Relaxed point defects in YTa3N6 (P21/m)

Each is one defect in a periodic cell, named by the atoms that it adds and removes. Nearby atoms may have rearranged, and its site needn't be the most stable one. Unless it was free, the lattice is the bulk crystal's, which may come from another functional.

One interstitial Ne atom (N48NeTa24Y8), relaxed in r2SCAN with the lattice free:
81
Lattice="5.8933 -0.1244 8.5808 8.5884 6.2576 -0.0805 -8.6517 6.3465 -0.0587" pbc="T T T"
Ta -2.908 10.273 -0.059
Ta -2.773 7.111 -0.048
Ta 5.827 7.059 -0.05
N -1.373 2.381 0.404
N -1.386 5.509 0.364
N 7.231 5.482 0.363
N -1.384 8.646 0.353
N -4.749 3.959 0.567
N -4.781 7.142 0.638
N 3.809 7.054 0.645
N 3.768 3.93 0.752
Y -0.079 10.271 1.386
Y 0.074 3.973 1.623
Y 0.102 7.128 1.6
Y 0.112 0.82 1.663
N 2.119 11.844 1.737
N 2.105 8.641 1.838
N 2.052 2.305 2
N 2.013 5.522 1.962
N 5.663 7.049 2.22
N -2.949 7.084 2.246
N -2.974 3.924 2.272
N 5.724 3.884 2.253
Ta 3.453 10.192 2.404
Ta -5.324 7.094 2.548
Ta 3.285 7.06 2.572
Ta 3.269 3.907 2.703
Ne 1.27 10.419 3.245
N -0.503 2.42 3.425
N -0.531 5.545 3.395
N 8.073 5.578 3.377
Ta -2.611 5.625 3.514
Ta 6.019 5.587 3.452
N -0.533 8.682 3.483
Ta 6.003 8.713 3.457
Ta -2.624 8.761 3.451
N 3.95 8.676 3.809
N 4.004 2.33 3.936
N -4.677 5.459 3.869
N 3.986 5.487 3.885
N 1.856 3.886 4.638
N 10.443 6.94 4.708
N 1.818 7.064 4.678
Ta 8.362 6.807 4.935
Ta -0.221 6.868 4.917
N 6.295 6.993 4.938
N 6.309 10.113 4.914
Ta -0.227 3.726 4.965
N 6.29 3.809 5.013
N -2.336 6.971 4.966
Ta 8.311 3.603 5.146
N 1.689 10.161 5.312
Ta 2.733 5.607 5.634
Ta 2.726 2.411 5.653
Ta 11.454 5.519 5.656
Ta 2.891 8.745 5.688
N -0.188 5.431 6.213
N 8.436 8.549 6.168
N 8.296 5.422 6.269
N -0.352 8.481 6.286
N 3.986 3.78 6.544
N 4 6.949 6.517
N 4.081 10.09 6.524
N 4.044 0.622 6.621
Y 5.826 5.373 6.818
Y 5.89 8.518 6.809
Y 5.83 2.195 6.877
Y -2.737 5.409 6.851
N 2.075 5.425 7.543
N 2.094 2.188 7.579
N 10.685 5.333 7.603
N 2.051 8.562 7.576
N 7.173 10.099 8.093
N 7.194 3.8 8.201
N -1.432 6.98 8.182
N 7.189 6.962 8.155
Ta 0.058 5.429 8.327
Ta 8.625 5.35 8.344
Ta 8.667 8.478 8.288
Ta 8.651 2.207 8.401
Ta 3.16 3.827 8.481
